Relaxed crystal structures

CaAuGa (Pnma), relaxed in PBE:
{"group": "Pnma", "cell": {"a": 7.33, "b": 4.605, "c": 7.761}, "sites": [["Ca", "4c", 0.0065, 0.25, 0.2002], ["Au", "4c", 0.2934, 0.25, 0.9065], ["Ga", "4c", 0.1805, 0.25, 0.5793]]}

CaPtGa (Pnma), relaxed in PBE:
{"group": "Pnma", "cell": {"a": 7.135, "b": 4.45, "c": 7.679}, "sites": [["Ca", "4c", 0.0138, 0.25, 0.1875], ["Pt", "4c", 0.292, 0.25, 0.8939], ["Ga", "4c", 0.1629, 0.25, 0.5747]]}

CaPtAl (Pnma), relaxed in PBE:
{"group": "Pnma", "cell": {"a": 7.186, "b": 4.332, "c": 7.815}, "sites": [["Ca", "4c", 0.023, 0.25, 0.1767], ["Pt", "4c", 0.2886, 0.25, 0.8822], ["Al", "4c", 0.1443, 0.25, 0.5648]]}

CaPtSi (Pnma), relaxed in PBE:
{"group": "Pnma", "cell": {"a": 7.174, "b": 4.38, "c": 7.232}, "sites": [["Ca", "4c", 0.0055, 0.25, 0.1882], ["Pt", "4c", 0.3098, 0.25, 0.9027], ["Si", "4c", 0.173, 0.25, 0.5818]]}

Ca2As (Pnma), relaxed in PBE:
{"group": "Pnma", "cell": {"a": 7.625, "b": 4.547, "c": 9.418}, "sites": [["Ca", "4c", 0.0396, 0.25, 0.171], ["As", "4c", 0.2358, 0.25, 0.876], ["Ca", "4c", 0.1344, 0.25, 0.5662]]}

CaYPt (Pnma), relaxed in PBE:
{"group": "Pnma", "cell": {"a": 7.777, "b": 4.591, "c": 8.871}, "sites": [["Ca", "4c", 0.0232, 0.25, 0.168], ["Pt", "4c", 0.2762, 0.25, 0.8893], ["Y", "4c", 0.1473, 0.25, 0.5721]]}

CaYAs (Pnma), relaxed in PBE:
{"group": "Pnma", "cell": {"a": 8.019, "b": 4.363, "c": 9.191}, "sites": [["Ca", "4c", 0.0285, 0.25, 0.164], ["As", "4c", 0.2615, 0.25, 0.8614], ["Y", "4c", 0.1396, 0.25, 0.5589]]}

CaYAs (Pnma), no spin, relaxed in PBE:
{"group": "Pnma", "cell": {"a": 8.098, "b": 4.076, "c": 9.932}, "sites": [["Ca", "4c", -0.0186, 0.25, 0.1839], ["As", "4c", 0.317, 0.25, 0.8294], ["Y", "4c", 0.1617, 0.25, 0.5446]]}
